Relaxed structures: P-3m1 Sb2Te(0001) on F-43m ZnS(110)

5 cells of Sb2Te(0001) on 4 of ZnS(110), with [1-100] along [1-10]; the film is strained by +1.6% and −0.4% in the plane and −0.7% along its normal. The learned potential PET-MAD placed the film on the substrate, for up to three pairs of terminations. DFT then relaxed up to 6 Å on each side of the interface, with the rest of the substrate held and the rest of the film rigid, and the same atoms of each slab alone.

The interface (40 S, 30 Sb, 15 Te and 40 Zn atoms), relaxed in r2SCAN+rVV10:
125
Lattice="-7.595 0 0 -3.7975 -10.7409 0 0 0 48" pbc="T T F"
S -7.597 -6.62 6.556
S -3.799 -6.62 6.556
S -7.597 -1.25 6.556
S -3.799 -1.25 6.556
Zn -9.497 -7.673 7.121
Zn -5.699 -7.673 7.121
Zn -5.699 -2.303 7.121
Zn -1.902 -2.303 7.121
Zn -7.593 -5.375 8.496
Zn -3.796 -5.375 8.496
Zn -7.593 -0.004 8.496
Zn -3.796 -0.004 8.496
S -9.493 -9.398 8.598
S -5.695 -9.398 8.598
S -5.695 -4.027 8.598
S -1.898 -4.027 8.598
Zn -9.493 -8.045 10.504
Zn -5.695 -8.045 10.504
S -7.594 -6.694 10.455
S -3.796 -6.694 10.455
Zn -5.695 -2.675 10.504
Zn -1.898 -2.675 10.504
S -7.594 -1.323 10.455
S -3.796 -1.323 10.455
S -9.494 -9.398 12.374
S -5.696 -9.398 12.374
Zn -7.595 -5.37 12.374
Zn -3.798 -5.37 12.374
S -5.696 -4.028 12.374
S -1.899 -4.028 12.374
Zn -3.798 0 12.374
Zn 0 0 12.374
Zn -9.494 -8.056 14.273
Zn -5.696 -8.056 14.273
S -7.595 -6.713 14.273
S -3.798 -6.713 14.273
Zn -5.696 -2.685 14.273
Zn -1.899 -2.685 14.273
S -7.595 -1.343 14.273
S -3.798 -1.343 14.273
S -9.494 -9.398 16.172
S -5.696 -9.398 16.172
Zn -7.595 -5.37 16.172
Zn -3.798 -5.37 16.172
S -5.696 -4.028 16.172
S -1.899 -4.028 16.172
Zn -3.798 0 16.172
Zn 0 0 16.172
Zn -9.494 -8.056 18.071
Zn -5.696 -8.056 18.071
S -7.595 -6.713 18.071
S -3.798 -6.713 18.071
Zn -5.696 -2.685 18.071
Zn -1.899 -2.685 18.071
S -7.595 -1.343 18.071
S -3.798 -1.343 18.071
Zn -7.596 -5.351 19.931
Zn -7.595 -10.729 19.955
S -9.498 -9.398 19.964
S -5.695 -9.393 19.973
Zn -3.798 -5.381 19.982
S -5.693 -4.024 19.964
S -1.904 -4.02 19.974
Zn -0.003 -0.003 19.965
S -7.597 -6.722 21.818
S -3.802 -1.351 21.848
Zn -9.487 -8.071 21.885
Zn -5.705 -8.074 21.907
S -3.799 -6.734 21.889
Zn -5.689 -2.693 21.884
Zn -1.91 -2.687 21.901
S -7.595 -1.343 21.881
Zn -7.603 -5.035 23.32
Zn -3.79 -10.436 23.478
Zn -7.597 -10.586 23.564
Zn -3.792 -5.215 23.619
S -9.455 -9.305 23.817
S -5.73 -9.326 23.837
S -5.687 -3.961 23.798
S -1.909 -3.942 23.829
Sb -7.539 -7.804 26.385
Sb -3.726 -1.373 26.369
Sb -3.737 -10.115 26.544
Sb -3.73 -5.779 26.456
Sb -7.559 -3.51 26.503
Sb -8.762 -9.993 27.928
Sb -5.045 -7.899 27.936
Sb -4.987 -3.553 27.892
Sb -8.8 -5.715 27.971
Sb -1.284 -1.434 28.04
Sb -10.084 -7.861 30.248
Sb -6.283 -5.72 30.247
Sb -2.499 -3.576 30.249
Sb -6.29 -10.024 30.252
Sb -6.285 -1.421 30.252
Sb -3.759 -10.021 31.761
Sb -7.556 -7.872 31.761
Sb -3.759 -5.724 31.761
Sb -7.556 -3.576 31.761
Sb -3.759 -1.428 31.761
Te -8.805 -10.02 34.291
Te -5.007 -7.871 34.291
Te -8.805 -5.723 34.291
Te -5.007 -3.575 34.291
Te -1.21 -1.427 34.291
Sb -6.277 -10.018 35.969
Sb -10.074 -7.87 35.969
Sb -6.277 -5.722 35.969
Sb -2.479 -3.574 35.969
Sb -6.277 -1.425 35.969
Te -3.777 -10.018 37.877
Te -7.574 -7.87 37.877
Te -3.777 -5.722 37.877
Te -7.574 -3.573 37.877
Te -3.777 -1.425 37.877
Sb -8.857 -10.017 39.829
Sb -5.06 -7.869 39.829
Sb -8.857 -5.721 39.829
Sb -5.06 -3.573 39.829
Sb -1.262 -1.424 39.829
Te -6.342 -10.019 41.494
Te -10.14 -7.871 41.494
Te -6.342 -5.723 41.494
Te -2.545 -3.575 41.494
Te -6.342 -1.427 41.494

The strained slab of P-3m1 Sb2Te(0001) alone (30 Sb and 15 Te atoms), relaxed in r2SCAN+rVV10:
45
Lattice="-7.595 0 0 -3.7975 -10.7409 0 0 0 28.8" pbc="T T F"
Sb -3.744 -10.011 6.862
Sb -7.54 -7.862 6.868
Sb -3.745 -5.713 6.867
Sb -7.542 -3.566 6.859
Sb -3.745 -1.417 6.862
Sb -8.811 -10.013 8.377
Sb -5.011 -7.865 8.378
Sb -8.81 -5.714 8.376
Sb -5.015 -3.565 8.376
Sb -1.216 -1.421 8.375
Sb -6.301 -10.019 10.673
Sb -10.099 -7.87 10.674
Sb -6.301 -5.722 10.673
Sb -2.505 -3.574 10.674
Sb -6.303 -1.426 10.674
Sb -3.775 -10.02 12.181
Sb -7.572 -7.872 12.181
Sb -3.775 -5.723 12.181
Sb -7.572 -3.575 12.181
Sb -3.775 -1.427 12.181
Te -8.821 -10.019 14.711
Te -5.024 -7.871 14.711
Te -8.821 -5.723 14.711
Te -5.024 -3.575 14.711
Te -1.226 -1.426 14.711
Sb -6.293 -10.017 16.389
Sb -10.091 -7.869 16.389
Sb -6.293 -5.721 16.389
Sb -2.496 -3.573 16.389
Sb -6.293 -1.425 16.389
Te -3.793 -10.017 18.297
Te -7.591 -7.869 18.297
Te -3.793 -5.721 18.297
Te -7.591 -3.573 18.297
Te -3.793 -1.425 18.297
Sb -8.873 -10.017 20.249
Sb -5.076 -7.868 20.249
Sb -8.873 -5.72 20.249
Sb -5.076 -3.572 20.249
Sb -1.278 -1.424 20.249
Te -6.359 -10.019 21.914
Te -10.156 -7.87 21.914
Te -6.359 -5.722 21.914
Te -2.561 -3.574 21.914
Te -6.359 -1.426 21.914

The interface (40 S, 30 Sb, 15 Te and 40 Zn atoms), relaxed in r2SCAN+rVV10:
125
Lattice="-7.595 0 0 -3.7975 -10.7409 0 0 0 50.4" pbc="T T F"
S -7.597 -6.62 7.605
S -3.799 -6.62 7.605
S -7.597 -1.25 7.605
S -3.799 -1.25 7.605
Zn -9.497 -7.673 8.17
Zn -5.699 -7.673 8.17
Zn -5.699 -2.303 8.17
Zn -1.902 -2.303 8.17
Zn -7.593 -5.375 9.545
Zn -3.796 -5.375 9.545
Zn -7.593 -0.004 9.545
Zn -3.796 -0.004 9.545
S -9.493 -9.398 9.646
S -5.695 -9.398 9.646
S -5.695 -4.027 9.646
S -1.898 -4.027 9.646
S -7.594 -6.694 11.503
S -3.796 -6.694 11.503
S -7.594 -1.323 11.503
S -3.796 -1.323 11.503
Zn -9.493 -8.045 11.553
Zn -5.695 -8.045 11.553
Zn -5.695 -2.675 11.553
Zn -1.898 -2.675 11.553
S -9.494 -9.398 13.423
S -5.696 -9.398 13.423
Zn -7.595 -5.37 13.423
Zn -3.798 -5.37 13.423
S -5.696 -4.028 13.423
S -1.899 -4.028 13.423
Zn -3.798 0 13.423
Zn 0 0 13.423
Zn -9.494 -8.056 15.322
Zn -5.696 -8.056 15.322
S -7.595 -6.713 15.322
S -3.798 -6.713 15.322
Zn -5.696 -2.685 15.322
Zn -1.899 -2.685 15.322
S -7.595 -1.343 15.322
S -3.798 -1.343 15.322
S -9.494 -9.398 17.221
S -5.696 -9.398 17.221
Zn -7.595 -5.37 17.221
Zn -3.798 -5.37 17.221
S -5.696 -4.028 17.221
S -1.899 -4.028 17.221
Zn -3.798 0 17.221
Zn 0 0 17.221
Zn -9.494 -8.056 19.119
Zn -5.696 -8.056 19.119
S -7.595 -6.713 19.119
S -3.798 -6.713 19.119
Zn -5.696 -2.685 19.119
Zn -1.899 -2.685 19.119
S -7.595 -1.343 19.119
S -3.798 -1.343 19.119
Zn -7.596 -10.732 21.001
Zn -3.797 -10.729 21.002
S -9.493 -9.383 21.029
S -5.697 -9.385 21.026
Zn -7.595 -5.37 21.017
Zn -3.798 -5.354 20.991
S -5.699 -4.015 21.027
S -1.896 -4.017 21.023
S -7.595 -6.718 22.928
S -3.797 -6.713 22.891
S -7.595 -1.346 22.903
S -3.798 -1.348 22.905
Zn -9.498 -8.063 22.976
Zn -5.692 -8.061 22.968
Zn -5.704 -2.694 22.973
Zn -1.892 -2.694 22.965
Zn -7.594 -10.402 24.436
Zn -3.798 -5.022 24.404
Zn -3.799 -10.461 24.497
Zn -7.594 -5.106 24.557
S -9.504 -9.309 24.911
S -5.686 -9.302 24.904
S -5.697 -3.933 24.911
S -1.896 -3.934 24.898
Te -3.773 -7.727 27.731
Te -7.571 -5.723 27.712
Te -7.567 -1.318 27.672
Te -7.575 -10.03 27.828
Te -3.785 -3.464 27.828
Sb -5.052 -9.964 29.385
Sb -8.892 -7.795 29.411
Sb -5.055 -5.668 29.434
Sb -1.287 -3.494 29.377
Sb -5.081 -1.36 29.478
Te -2.526 -5.637 31.338
Te -2.518 -1.363 31.337
Te -10.134 -9.934 31.402
Te -6.332 -7.811 31.38
Te -6.345 -3.517 31.424
Sb -7.626 -9.951 33.329
Sb -3.828 -7.803 33.329
Sb -7.626 -5.655 33.329
Sb -3.828 -3.507 33.329
Sb -7.626 -1.359 33.329
Te -5.099 -9.949 35.008
Te -8.896 -7.801 35.008
Te -5.099 -5.652 35.008
Te -1.301 -3.504 35.008
Te -5.099 -1.356 35.008
Sb -10.145 -9.95 37.542
Sb -6.347 -7.802 37.542
Sb -2.55 -5.654 37.542
Sb -6.347 -3.506 37.542
Sb -2.55 -1.357 37.542
Sb -7.626 -9.947 39.039
Sb -3.828 -7.799 39.039
Sb -7.626 -5.651 39.039
Sb -3.828 -3.502 39.039
Sb -7.626 -1.354 39.039
Sb -5.112 -9.949 41.336
Sb -8.91 -7.801 41.336
Sb -5.112 -5.653 41.336
Sb -1.315 -3.505 41.336
Sb -5.112 -1.356 41.336
Sb -10.192 -9.951 42.84
Sb -6.394 -7.803 42.84
Sb -2.597 -5.654 42.84
Sb -6.394 -3.506 42.84
Sb -2.597 -1.358 42.84

The strained slab of P-3m1 Sb2Te(0001) alone (30 Sb and 15 Te atoms), relaxed in r2SCAN+rVV10:
45
Lattice="-7.595 0 0 -3.7975 -10.7409 0 0 0 28.8" pbc="T T F"
Te -7.582 -9.949 6.85
Te -3.785 -7.801 6.85
Te -7.582 -5.652 6.85
Te -3.785 -3.504 6.85
Te -7.582 -1.356 6.85
Sb -5.063 -9.949 8.51
Sb -8.86 -7.801 8.51
Sb -5.063 -5.653 8.51
Sb -1.265 -3.504 8.51
Sb -5.063 -1.356 8.51
Te -10.144 -9.95 10.464
Te -6.346 -7.802 10.464
Te -2.549 -5.654 10.464
Te -6.346 -3.506 10.464
Te -2.549 -1.357 10.464
Sb -7.641 -9.952 12.407
Sb -3.843 -7.804 12.407
Sb -7.641 -5.656 12.407
Sb -3.843 -3.508 12.407
Sb -7.641 -1.36 12.407
Te -5.113 -9.95 14.086
Te -8.911 -7.802 14.086
Te -5.113 -5.653 14.086
Te -1.316 -3.505 14.086
Te -5.113 -1.357 14.086
Sb -10.16 -9.951 16.62
Sb -6.362 -7.803 16.62
Sb -2.565 -5.655 16.62
Sb -6.362 -3.507 16.62
Sb -2.565 -1.359 16.62
Sb -7.641 -9.948 18.117
Sb -3.843 -7.8 18.117
Sb -7.641 -5.652 18.117
Sb -3.843 -3.503 18.117
Sb -7.641 -1.355 18.117
Sb -5.127 -9.95 20.414
Sb -8.925 -7.802 20.414
Sb -5.127 -5.654 20.414
Sb -1.329 -3.506 20.414
Sb -5.127 -1.357 20.414
Sb -10.207 -9.952 21.918
Sb -6.409 -7.804 21.918
Sb -2.612 -5.655 21.918
Sb -6.409 -3.507 21.918
Sb -2.612 -1.359 21.918
